Relaxed structures from a DFT study of Hf on Al's site in ScAl7N8 (Cm)

They can include metastable forms and reference structures, such as a clean host or a free molecule. Learned potentials proposed many of the starting structures, and made any amorphous part.

A periodic cell (Al27HfN32Sc4, charge -2, net moment 3 μB), relaxed in DD-RSH-CAM:
64
Lattice="-5.0116 6.3218 5.4805 5.0116 6.3218 -5.4805 -5.0257 6.3218 -5.484" pbc="T T T"
Al -0.015 11.017 -8.237
N -0.622 9.458 -7.397
Al -2.499 9.411 -7.34
Hf -2.758 12.645 -7.325
N -0.445 12.645 -7.313
N -2.969 6.323 -5.482
N 2.014 6.323 -5.465
Al -4.969 9.541 -5.487
N -3.012 9.484 -5.469
Sc -0.005 9.474 -5.464
N 2.056 9.536 -5.528
Al -4.969 15.748 -5.487
N -3.012 15.805 -5.469
Al 0.05 6.323 -5.4
Al -0.017 12.645 -5.432
N -2.929 12.644 -5.221
Al 2.583 7.991 -4.61
N -0.599 7.814 -4.496
Al -2.469 7.882 -4.531
N -5.581 8.019 -4.542
N -5.617 10.977 -4.479
Al -2.459 11.061 -4.47
N -0.574 11.134 -4.474
Al -2.459 14.228 -4.47
N -5.617 14.312 -4.479
N -5.581 17.27 -4.542
N 1.959 4.498 -2.89
N 1.959 8.148 -2.89
N -3.142 4.698 -2.763
N -3.142 7.948 -2.763
Al -5.027 7.951 -2.757
Al 0.038 4.844 -2.701
Al 0.038 7.802 -2.701
N -3.08 11.03 -2.679
Al -4.982 11.056 -2.739
Al 0.034 11.074 -2.722
Al -4.982 14.233 -2.74
N -3.08 14.259 -2.679
N -0.899 6.323 -1.954
N -5.634 9.509 -1.917
Al -7.511 9.557 -1.859
N -0.627 12.645 -1.933
Al -2.434 3.197 -1.84
N -0.534 3.159 -1.835
Al -2.696 6.323 -1.843
Al -2.434 9.448 -1.84
N -0.535 9.486 -1.835
Al -7.437 12.645 -1.81
N -5.523 12.644 -1.801
Al -2.509 12.645 -1.846
Sc -0.025 6.323 -0.094
N -2.956 9.431 -0.047
Sc -5.017 9.494 0.017
Sc -0.007 12.644 -0.002
N -3.092 6.323 0.054
Al -2.464 4.745 0.948
Al -2.464 7.9 0.948
Al -2.429 10.977 0.87
Al -7.48 11.086 0.95
N -5.585 7.834 1.007
N -5.611 11.153 0.984
N -3.072 4.806 2.77
N -3.072 7.839 2.77
Al -4.978 7.893 2.759
